Relaxed structures: R-3m Ba3Nb2O8(0001) on Pn-3m Cu2O(111)

1 cell of Ba3Nb2O8(0001) on 1 of Cu2O(111), with [2-1-10] along [10-1]; the film is strained by −0.2% and −0.2% in the plane and +0.3% along its normal. The learned potential PET-MAD placed the film on the substrate, for up to three pairs of terminations. DFT then relaxed up to 6 Å on each side of the interface, with the rest of the substrate held and the rest of the film rigid, and the same atoms of each slab alone.

The interface (9 Ba, 36 Cu, 6 Nb and 42 O atoms), relaxed in r2SCAN+rVV10:
93
Lattice="5.996 0 0 -2.998 5.1927 0 0 0 56" pbc="T T F"
O 2.999 1.243 7.029
Cu 1.519 0.443 7.683
Cu 4.487 0.474 7.7
Cu 2.973 2.923 7.695
Cu 0.066 2.376 7.913
O 2.997 4.707 8.186
O -0.016 3.453 9.475
Cu 3.002 4.97 10.025
Cu -1.496 2.603 10.14
Cu 1.473 2.617 10.147
Cu -0.008 5.177 10.053
O 2.985 1.713 10.661
O 0 0 11.859
Cu 0 1.731 12.471
Cu 2.998 1.731 12.471
Cu -1.499 4.327 12.471
Cu 1.499 4.327 12.471
O 0 3.462 13.083
O 2.998 1.731 14.307
Cu 1.499 0.865 14.919
Cu 4.497 0.865 14.919
Cu 0 3.462 14.919
Cu 2.998 3.462 14.919
O 0 0 15.531
O 0 3.462 16.755
Cu 0 0 17.367
Cu 2.998 0 17.367
Cu -1.499 2.596 17.367
Cu 1.499 2.596 17.367
O 2.998 1.731 17.979
O 0 0 19.203
Cu 0 1.731 19.814
Cu 2.998 1.731 19.814
Cu -1.499 4.327 19.814
Cu 1.499 4.327 19.814
O 0 3.462 20.426
O 2.998 1.731 21.65
Cu 1.499 0.865 22.262
Cu 4.497 0.865 22.262
Cu 0 3.462 22.262
Cu 2.998 3.462 22.262
O 0 0.001 22.88
O -0.007 3.483 24.072
Cu 4.405 2.634 24.604
Cu 3 0.024 24.73
Cu 1.547 2.626 24.663
Cu 3.013 5.072 24.724
O 2.991 1.734 25.427
Cu -0.103 1.803 26.38
O 3.037 5.116 26.583
Cu -1.409 4.186 26.919
Cu 1.476 4.215 26.969
Cu 3.247 1.704 27.306
O 0.031 3.276 27.509
O 3.365 1.7 29.167
Ba 0.346 1.301 29.267
O 1.859 4.188 29.851
O -1.346 4.315 30.272
Nb 3.247 3.161 30.399
O -0.139 1.477 31.701
Ba 0.436 5.005 31.982
O 2.84 2.659 32.15
Nb 0.244 1.493 33.502
O 1.732 0.566 34.129
O 4.714 0.651 34.134
O 0.298 3.221 34.133
Ba 3.247 3.213 34.827
Ba 0.249 4.944 36.233
O 1.788 2.297 36.927
O -1.229 2.4 36.925
O -2.81 4.931 36.933
Nb 0.249 1.481 37.554
O 0.243 4.945 38.801
Ba 3.249 3.208 39.098
O 0.245 1.486 39.394
Nb 0.249 4.942 40.641
O 3.296 1.49 41.268
O 1.732 4.028 41.264
O -1.282 4.113 41.27
Ba 0.249 1.482 41.962
Ba 3.247 3.213 43.368
O 4.785 0.566 44.062
O 1.769 0.669 44.06
O 0.188 3.2 44.068
Nb 0.249 4.942 44.678
O 3.246 3.221 45.902
Ba 0.253 1.473 46.306
O 0.244 4.951 46.525
Nb 3.249 3.213 47.749
O 4.505 2.01 48.366
O 1.579 2.728 48.369
O -2.334 4.899 48.378
Ba 0.253 4.941 48.964

The strained slab of R-3m Ba3Nb2O8(0001) alone (9 Ba, 6 Nb and 24 O atoms), relaxed in r2SCAN+rVV10:
39
Lattice="5.996 0 0 -2.998 5.1927 0 0 0 33.6" pbc="T T F"
Ba 0.242 1.453 6.947
O 2.82 1.495 7.545
O -1.103 3.675 7.479
O 1.978 4.38 7.496
Nb 3.238 3.193 8.139
O 0.223 1.501 9.377
Ba 0.231 4.889 9.604
O 3.259 3.261 9.982
Nb 0.23 1.462 11.223
O 1.715 0.548 11.831
O 4.697 0.632 11.837
O 0.28 3.203 11.835
Ba 3.229 3.195 12.529
Ba 0.232 4.925 13.935
O 1.77 2.278 14.629
O -1.246 2.381 14.627
O -2.827 4.913 14.635
Nb 0.232 1.462 15.256
O 0.226 4.926 16.503
Ba 3.232 3.19 16.8
O 0.228 1.468 17.096
Nb 0.231 4.924 18.343
O 3.279 1.472 18.97
O 1.715 4.009 18.966
O -1.299 4.094 18.972
Ba 0.231 1.464 19.665
Ba 3.229 3.195 21.07
O 4.768 0.547 21.764
O 1.752 0.65 21.762
O 0.171 3.182 21.77
Nb 0.231 4.923 22.381
O 3.229 3.203 23.605
Ba 0.235 1.454 24.008
O 0.227 4.933 24.227
Nb 3.232 3.194 25.451
O 4.487 1.991 26.069
O 1.561 2.709 26.071
O -2.352 4.88 26.08
Ba 0.236 4.922 26.666
